Relaxed structures from a DFT study of the reaction Al* + TiCl4(g) → [1 Ti in Al's place, with 1 Cl adsorbed]* + AlCl3(g) at a top Al atom (originally bonded to 3 O) on bare α-Al2O3(0001)

They can include metastable forms and reference structures, such as a clean host or a free molecule. Learned potentials proposed many of the starting structures, and made any amorphous part.

A slab (Al55ClO84Ti), relaxed in r2SCAN+rVV10 with the first 35 atoms held:
141
Lattice="12.5758 0 0 -6.2879 10.891 0 0 0 27.5" pbc="T T F"
Al 0.001 0 6
Al 8.085 1.556 6
Al 3.594 3.112 6
Al -0.897 4.668 6
Al 7.187 6.224 6
Al 2.696 7.78 6
Al -1.796 9.335 6
O 11.002 0.59 6.137
O 1.299 1.069 6.137
O 3.871 1.453 6.137
O 6.511 2.146 6.137
O 9.383 2.625 6.137
O -0.621 3.009 6.137
O 2.019 3.702 6.137
O 4.892 4.181 6.137
O 7.464 4.565 6.137
O -2.472 5.258 6.137
O 0.401 5.737 6.137
O 2.972 6.121 6.137
O 5.612 6.814 6.137
O -4.091 7.293 6.137
O -1.519 7.677 6.137
O 1.121 8.369 6.137
O 3.994 8.848 6.137
O 6.565 9.233 6.137
O -3.37 9.925 6.137
O -0.498 10.404 6.137
O 2.074 10.789 6.137
Al 5.391 1.038 7.002
Al 0.899 2.594 7.002
Al 8.984 4.149 7.002
Al 4.492 5.705 7.002
Al 0.001 7.261 7.002
Al -4.491 8.817 7.002
Al 3.594 10.373 7.002
Al 2.696 0.519 7.284
Al 10.78 2.076 7.283
Al 6.29 3.63 7.283
Al 1.798 5.187 7.283
Al -2.695 6.742 7.283
Al 5.39 8.298 7.283
Al 0.9 9.854 7.283
O 4.277 0.063 8.283
O 6.792 0.562 8.282
O 9.596 0.929 8.276
O -0.214 1.618 8.283
O 2.3 2.117 8.283
O 5.102 2.49 8.283
O 7.869 3.175 8.279
O 10.385 3.671 8.279
O 0.61 4.045 8.282
O 3.376 4.73 8.281
O 5.888 5.229 8.275
O 8.697 5.602 8.279
O -1.11 6.29 8.276
O 1.403 6.785 8.281
O 4.203 7.157 8.281
O 6.973 7.841 8.282
O -3.089 8.341 8.284
O -0.286 8.715 8.282
O 2.481 9.396 8.281
O 4.997 9.894 8.282
O -4.778 10.268 8.283
Al 8.092 1.558 9.164
Al 3.591 3.113 9.176
Al -0.902 4.673 9.164
Al 7.185 6.217 9.164
Al 2.696 7.779 9.178
Al -1.794 9.338 9.176
Al -6.286 10.889 9.176
Al 5.393 1.04 9.585
Al 0.896 2.594 9.585
Al 8.984 4.15 9.613
Al 4.488 5.709 9.583
Al 0.006 7.263 9.583
Al -4.489 8.813 9.585
Al 3.593 10.367 9.583
O 8.373 0.102 10.475
O 11.176 0.474 10.475
O 1.113 0.976 10.481
O 3.883 1.661 10.481
O 6.692 2.043 10.478
O 9.2 2.513 10.458
O -0.622 3.218 10.478
O 2.19 3.588 10.481
O 4.705 4.089 10.474
O 7.458 4.78 10.458
O -2.283 5.155 10.458
O 0.218 5.644 10.475
O 2.98 6.328 10.478
O 5.784 6.702 10.474
O 8.306 7.187 10.478
O -1.505 7.885 10.475
O 1.296 8.259 10.479
O 3.811 8.752 10.479
O 6.579 9.437 10.481
O -3.196 9.811 10.481
O -0.681 10.314 10.481
Al 10.768 2.071 11.447
Al 6.292 3.643 11.446
Al -2.684 6.734 11.447
Al 2.696 0.519 11.478
Al 1.794 5.188 11.477
Al 5.392 8.295 11.477
Al 0.902 9.857 11.477
Al 8.1 1.564 11.735
Al -0.911 4.676 11.735
Al 7.187 6.208 11.735
Al -0.001 0.004 11.759
Al 3.599 3.112 11.759
Al 2.696 7.78 11.76
Al -1.798 9.332 11.76
O 6.975 0.466 12.618
O 9.607 1.149 12.621
O -0.411 1.54 12.613
O 2.474 2.007 12.626
O 5.134 2.699 12.613
O 7.728 3.115 12.611
O 10.507 3.579 12.611
O 0.602 4.252 12.618
O 3.196 4.636 12.624
O 6.074 5.11 12.621
O 8.716 5.754 12.611
O -1.306 6.189 12.621
O 1.57 6.672 12.624
O 4.218 7.359 12.624
O 6.798 7.73 12.618
O -2.923 8.209 12.614
O -0.276 8.919 12.624
O 2.299 9.308 12.624
O 5.168 9.784 12.624
O -4.769 10.474 12.626
O -2.193 10.859 12.626
Al 5.394 1.037 12.773
Al 0.898 2.597 12.772
Al 4.497 5.701 12.784
Al -0.005 7.259 12.782
Al -4.493 8.814 12.772
Al 3.595 10.379 12.783
Ti 8.984 4.15 13.366
Cl 8.986 4.152 15.609

A slab (Al55ClO84Ti), relaxed in r2SCAN+rVV10 with the first 35 atoms held:
141
Lattice="12.5758 0 0 -6.2879 10.891 0 0 0 27.5" pbc="T T F"
Al 0.001 0 6
Al 8.085 1.556 6
Al 3.594 3.112 6
Al -0.897 4.668 6
Al 7.187 6.224 6
Al 2.696 7.78 6
Al -1.796 9.335 6
O 11.002 0.59 6.137
O 1.299 1.069 6.137
O 3.871 1.453 6.137
O 6.511 2.146 6.137
O 9.383 2.625 6.137
O -0.621 3.009 6.137
O 2.019 3.702 6.137
O 4.892 4.181 6.137
O 7.464 4.565 6.137
O -2.472 5.258 6.137
O 0.401 5.737 6.137
O 2.972 6.121 6.137
O 5.612 6.814 6.137
O -4.091 7.293 6.137
O -1.519 7.677 6.137
O 1.121 8.369 6.137
O 3.994 8.848 6.137
O 6.565 9.233 6.137
O -3.37 9.925 6.137
O -0.498 10.404 6.137
O 2.074 10.789 6.137
Al 5.391 1.038 7.002
Al 0.899 2.594 7.002
Al 8.984 4.149 7.002
Al 4.492 5.705 7.002
Al 0.001 7.261 7.002
Al -4.491 8.817 7.002
Al 3.594 10.373 7.002
Al 2.694 0.522 7.288
Al 10.787 2.069 7.284
Al 6.28 3.631 7.282
Al 1.802 5.184 7.285
Al -2.69 6.748 7.282
Al 5.388 8.303 7.283
Al 0.897 9.849 7.283
O 4.278 0.058 8.279
O 6.783 0.553 8.276
O 9.583 0.957 8.299
O -0.219 1.621 8.274
O 2.305 2.115 8.274
O 5.108 2.489 8.278
O 7.875 3.169 8.293
O 10.379 3.684 8.286
O 0.622 4.045 8.268
O 3.394 4.735 8.271
O 5.919 5.226 8.297
O 8.686 5.598 8.291
O -1.13 6.267 8.298
O 1.398 6.783 8.281
O 4.211 7.157 8.282
O 6.97 7.851 8.274
O -3.091 8.334 8.28
O -0.292 8.704 8.279
O 2.48 9.404 8.282
O 4.991 9.905 8.278
O -4.778 10.263 8.274
Al 0.006 0.007 9.18
Al 8.047 1.533 9.174
Al 3.592 3.113 9.179
Al -0.856 4.643 9.173
Al 7.183 6.268 9.172
Al 2.697 7.779 9.178
Al -1.801 9.333 9.178
Al 8.984 4.148 9.493
Al 5.37 1.03 9.595
Al 0.915 2.584 9.631
Al 4.487 5.701 9.594
Al 0.001 7.258 9.593
Al -4.49 8.839 9.596
Al 3.601 10.377 9.593
O 1.117 0.943 10.44
O -0.631 3.235 10.441
O 2.222 3.608 10.438
O 8.37 0.126 10.473
O 11.176 0.487 10.47
O 3.879 1.66 10.472
O 6.689 2.027 10.472
O 4.719 4.083 10.468
O 0.196 5.632 10.468
O 2.98 6.33 10.474
O 5.806 6.693 10.472
O 8.294 7.195 10.474
O -1.516 7.879 10.472
O 1.296 8.26 10.473
O 3.811 8.754 10.472
O 6.569 9.437 10.474
O -3.189 9.814 10.479
O -0.679 10.3 10.476
O 9.206 2.626 10.579
O 7.545 4.718 10.574
O -2.397 5.105 10.578
Al 2.673 0.549 11.498
Al 10.867 2.045 11.506
Al 6.222 3.608 11.486
Al 1.805 5.151 11.498
Al -2.678 6.788 11.486
Al 5.388 8.328 11.478
Al 0.89 9.837 11.482
Al 0.026 0.035 11.775
Al 8.072 1.505 11.774
Al 3.539 3.095 11.772
Al -0.807 4.643 11.788
Al 7.15 6.265 11.772
Al 2.697 7.773 11.754
Al -1.8 9.352 11.759
Ti 8.988 4.147 12.179
O 6.938 0.433 12.635
O 9.612 1.133 12.615
O -0.338 1.564 12.591
O 2.416 2.009 12.581
O 5.088 2.687 12.626
O 7.651 3.048 12.635
O -1.98 3.553 12.644
O 0.674 4.188 12.593
O 3.21 4.64 12.621
O 6.056 5.119 12.615
O 8.691 5.848 12.639
O -1.285 6.185 12.606
O 1.575 6.669 12.619
O 4.223 7.366 12.617
O 6.783 7.771 12.639
O -2.917 8.237 12.632
O -0.28 8.902 12.622
O 2.306 9.312 12.615
O 5.176 9.8 12.62
O -4.76 10.469 12.627
O -2.201 10.86 12.632
Al 5.369 1.037 12.841
Al 4.488 5.71 12.831
Al 0.005 7.25 12.831
Al -4.488 8.827 12.834
Al 3.606 10.374 12.831
Al 0.918 2.585 13.289
Cl 0.927 2.584 15.417
